Relaxed crystal structures

SrP2Se6 (Cmmm), relaxed in r2SCAN:
{"group": "Cmmm", "cell": {"a": 8.066, "b": 18.542, "c": 3.657}, "sites": [["Sr", "2a", 0, 0, 0], ["P", "4j", 0, 0.17, 0.5], ["Se", "4i", 0, 0.2514, 0], ["Se", "8q", 0.2211, 0.1049, 0.5]]}

SrP2Se6 (C2/m), relaxed in r2SCAN:
{"group": "C2/m", "cell": {"a": 8.153, "b": 7.328, "c": 9.64, "beta": 109.58}, "sites": [["Sr", "2a", 0, 0, 0], ["P", "4i", 0.4069, 0, 0.3319], ["Se", "8j", 0.3166, 0.2429, 0.201], ["Se", "4i", 0.6932, 0, 0.4733]]}

SrP2Se6 (P-1), relaxed in r2SCAN:
{"group": "P-1", "cell": {"a": 6.696, "b": 6.288, "c": 7.882, "alpha": 71.94, "beta": 53.75, "gamma": 70.52}, "sites": [["Sr", "1b", 0, 0, 0.5], ["P", "2i", 0.1793, 0.8662, -0.0365], ["Se", "2i", 0.4027, 0.1295, -0.0919], ["Se", "2i", 0.1033, 0.6307, 0.2497], ["Se", "2i", 0.6582, 0.2708, 0.3171]]}

SrP2Se6 (P1), relaxed in r2SCAN:
{"group": "P1", "cell": {"a": 40.217, "b": 7.795, "c": 7.046, "alpha": 90.07, "beta": 93.79, "gamma": 89.56}, "sites": [["Sr", "1a", 0.0618, 0.8805, 0.461], ["Sr", "1a", 0.0597, 0.3704, 0.0464], ["Sr", "1a", 0.1854, 0.0902, 0.5706], ["Sr", "1a", 0.1843, 0.589, 0.9951], ["Sr", "1a", 0.308, 0.8646, 0.5237], ["Sr", "1a", 0.3091, 0.3672, 0.0985], ["Sr", "1a", 0.4292, 0.0755, 0.639], ["Sr", "1a", 0.4352, 0.5847, 1.0497], ["P", "1a", 0.0156, 0.8711, 0.9502], ["P", "1a", 0.9862, 0.1068, 0.0306], ["P", "1a", 0.139, 0.5893, 0.463], ["P", "1a", 0.1077, 0.3784, 0.5742], ["P", "1a", 0.2624, 0.8706, 0.9913], ["P", "1a", 0.2313, 0.0852, 0.1019], ["P", "1a", 0.3862, 0.5773, 0.5189], ["P", "1a", 0.3549, 0.3662, 0.6295], ["P", "1a", 0.509, 0.8437, 1.0242], ["P", "1a", 0.482, 0.083, 0.1171], ["P", "1a", 0.8949, 0.4106, 0.6447], ["P", "1a", 0.8745, 0.3161, 0.1886], ["P", "1a", 0.7424, 0.0764, 0.6488], ["P", "1a", 0.7229, -0.0142, 1.1897], ["P", "1a", 0.6611, 0.444, 1.065], ["P", "1a", 0.6737, 0.6138, 0.6377], ["Se", "1a", 0.0648, -0.0289, 0.9018], ["Se", "1a", 0.9359, 0.9647, 0.0216], ["Se", "1a", 0.9893, 0.7689, 0.6809], ["Se", "1a", 0.0064, 0.1733, 0.3122], ["Se", "1a", 0.0135, 0.6816, 0.1728], ["Se", "1a", 0.9881, 0.3004, 0.822], ["Se", "1a", 0.9357, 0.9341, 0.6941], ["Se", "1a", 0.1884, 0.4796, 0.4308], ["Se", "1a", 0.0582, 0.4848, 0.6072], ["Se", "1a", 0.1133, 0.6807, 0.1976], ["Se", "1a", 0.133, 0.2825, 0.8387], ["Se", "1a", 0.137, 0.7867, 0.6829], ["Se", "1a", 0.1097, 0.1824, 0.3523], ["Se", "1a", 0.3118, -0.024, 0.9582], ["Se", "1a", 0.182, 0.9801, 0.1353], ["Se", "1a", 0.2368, 0.7785, 0.7264], ["Se", "1a", 0.2571, 0.1766, 0.3668], ["Se", "1a", 0.2604, 0.6738, 0.2113], ["Se", "1a", 0.2333, 0.282, 0.8821], ["Se", "1a", 0.4353, 0.4673, 0.4818], ["Se", "1a", 0.3054, 0.4734, 0.6604], ["Se", "1a", 0.361, 0.6758, 0.2559], ["Se", "1a", 0.3802, 0.2782, 0.8981], ["Se", "1a", 0.3835, 0.7691, 0.7455], ["Se", "1a", 0.3569, 0.167, 0.4106], ["Se", "1a", 0.5586, -0.065, 0.9263], ["Se", "1a", 0.4336, 0.9894, 0.1927], ["Se", "1a", 0.4825, 0.7694, 0.7591], ["Se", "1a", 0.5084, 0.1684, 0.3967], ["Se", "1a", 0.5098, 0.6693, 0.2542], ["Se", "1a", 0.482, 0.2773, 0.8997], ["Se", "1a", 0.5852, 0.0194, 0.2188], ["Se", "1a", 0.5569, 0.2771, 0.2741], ["Se", "1a", 0.92, 0.3996, 0.3695], ["Se", "1a", 0.8512, 0.5849, 0.5775], ["Se", "1a", 0.8617, 0.071, 0.3315], ["Se", "1a", 0.8721, 0.1437, 0.6598], ["Se", "1a", 0.8362, 0.5157, 0.2492], ["Se", "1a", 0.7756, 0.256, 0.5029], ["Se", "1a", 0.7629, 0.8099, 0.6203], ["Se", "1a", 0.7475, 0.7411, 0.2921], ["Se", "1a", 0.7625, 0.1855, 0.1732], ["Se", "1a", 0.6964, 0.0745, 0.4455], ["Se", "1a", 0.7032, 0.4657, 0.8688], ["Se", "1a", 0.6466, 0.72, 1.1016], ["Se", "1a", 0.629, 0.4495, 0.5753], ["Se", "1a", 0.6208, 0.3199, 0.8811], ["Se", "1a", 0.6568, 0.8442, 0.7962]]}

P2Se5 (P-1), no spin, relaxed in r2SCAN:
{"group": "P-1", "cell": {"a": 8.486, "b": 7.457, "c": 6.895, "alpha": 85.83, "beta": 94.83, "gamma": 100.81}, "sites": [["P", "2i", 0.1268, 0.245, 0.4866], ["P", "2i", 0.2406, 0.3699, 0.0329], ["Se", "2i", 1.012, 0.253, 0.1787], ["Se", "2i", 0.2606, 0.5323, 0.5169], ["Se", "2i", 0.403, 0.1712, 0.1379], ["Se", "2i", 0.3111, 0.07, 0.4573], ["Se", "2i", 0.3258, 0.6283, 0.1876]]}

P2Se5 (P-1), no spin, relaxed in r2SCAN:
{"group": "P-1", "cell": {"a": 8.811, "b": 7.479, "c": 7.013, "alpha": 93.08, "beta": 83.61, "gamma": 76.47}, "sites": [["P", "2i", 0.3895, 0.4601, 0.7891], ["P", "2i", 0.107, 0.1713, 0.8841], ["Se", "2i", 0.2323, 0.3674, 0.03], ["Se", "2i", 0.3957, 0.2603, 0.537], ["Se", "2i", 0.1277, 0.2467, 0.5769], ["Se", "2i", 0.2359, 0.718, 0.6866], ["Se", "2i", 0.3177, 0.9305, 0.8948]]}

SrP2Se6 (P21), relaxed in r2SCAN:
{"group": "P2_1", "cell": {"a": 9.016, "b": 8.549, "c": 6.889, "beta": 105.76}, "sites": [["Sr", "2a", 0.008, 0.88, 0.6981], ["P", "2a", 0.7721, 0.8887, 0.1452], ["P", "2a", 0.6617, 0.1132, 0.2153], ["Se", "2a", 0.0053, -0.0286, 0.1653], ["Se", "2a", 0.4018, 0.0868, 0.1955], ["Se", "2a", 0.6515, 0.8543, 0.8015], ["Se", "2a", 0.7873, 0.1848, 0.5163], ["Se", "2a", 0.7548, 0.6956, 0.336], ["Se", "2a", 0.6883, 0.2572, -0.0252]]}

SrP2Se7 (P21), no spin, relaxed in r2SCAN:
{"group": "P2_1", "cell": {"a": 11.177, "b": 7.968, "c": 6.635, "beta": 83.95}, "sites": [["Sr", "2a", 0.0294, 0.877, 0.163], ["P", "2a", 0.8005, 0.8706, 0.7796], ["P", "2a", 0.7151, 0.1082, 0.9191], ["Se", "2a", -0.0228, 0.9525, 0.6448], ["Se", "2a", 0.5356, 0.9876, 1.0305], ["Se", "2a", 0.6724, 0.7806, 0.5598], ["Se", "2a", 0.8176, 0.1632, 0.1688], ["Se", "2a", 0.8099, 0.6835, 1.0165], ["Se", "2a", 0.7132, 0.2935, 0.6889], ["Se", "2a", 0.4933, 0.9287, 0.7037]]}

SrP2Se6 (P21), relaxed in r2SCAN:
{"group": "P2_1", "cell": {"a": 39.611, "b": 7.758, "c": 7.002, "beta": 91.82}, "sites": [["Sr", "2a", 0.0005, 0.1566, 0.2892], ["Sr", "2a", 0.8738, 0.9419, 0.206], ["Sr", "2a", 0.8743, 0.4459, 0.7858], ["Sr", "2a", 0.7566, 0.1195, 0.275], ["P", "2a", 0.8262, 0.9354, 0.6868], ["P", "2a", 0.7939, 0.1554, 0.7885], ["P", "2a", 0.9527, 0.6558, 0.19], ["P", "2a", 0.9213, 0.4402, 0.3049], ["P", "2a", 0.6828, 0.6423, 0.5645], ["P", "2a", 0.668, 0.3702, 0.8965], ["P", "2a", 0.5491, 0.0383, 0.4542], ["P", "2a", 0.5806, 0.0117, 0.0154], ["Se", "2a", 0.8758, 0.052, 0.6466], ["Se", "2a", 0.744, 1.0474, 0.8383], ["Se", "2a", 0.8043, 0.8362, 0.4173], ["Se", "2a", 0.8194, 0.2526, 0.052], ["Se", "2a", 0.8243, 0.7463, 0.9148], ["Se", "2a", 0.7932, 0.3583, 0.5723], ["Se", "2a", 0.0028, 0.549, 0.1484], ["Se", "2a", 0.8711, 0.5469, 0.3466], ["Se", "2a", 0.927, 0.7495, 0.9277], ["Se", "2a", 0.947, 0.3472, 0.567], ["Se", "2a", 0.9505, 0.8532, 0.4122], ["Se", "2a", 0.9232, 0.2447, 0.0809], ["Se", "2a", 0.7152, 0.4399, 0.7287], ["Se", "2a", 0.6737, 0.1949, 0.1254], ["Se", "2a", 0.7048, 0.7608, 0.3302], ["Se", "2a", 0.6687, 0.8266, 0.8015], ["Se", "2a", 0.6359, 0.2508, 0.6566], ["Se", "2a", 0.6323, 0.5068, 0.4766], ["Se", "2a", 0.6376, 0.6195, -0.0338], ["Se", "2a", 0.5964, -0.0594, 0.3185], ["Se", "2a", 0.5481, 0.3145, 0.3557], ["Se", "2a", 0.5306, 0.8809, -0.0237], ["Se", "2a", 0.5082, 0.8958, 0.2939], ["Se", "2a", 0.5705, 0.2961, 0.0391]]}

SrP2Se6 (I4/mcm), relaxed in r2SCAN:
{"group": "I4/mcm", "cell": {"a": 7.526, "c": 17.319}, "sites": [["Sr", "4a", 0, 0, 0.25], ["P", "8g", 0, 0.5, 0.0896], ["Se", "8h", 0.1593, 0.6593, 0], ["Se", "16l", 0.1743, 0.6743, 0.3432]]}
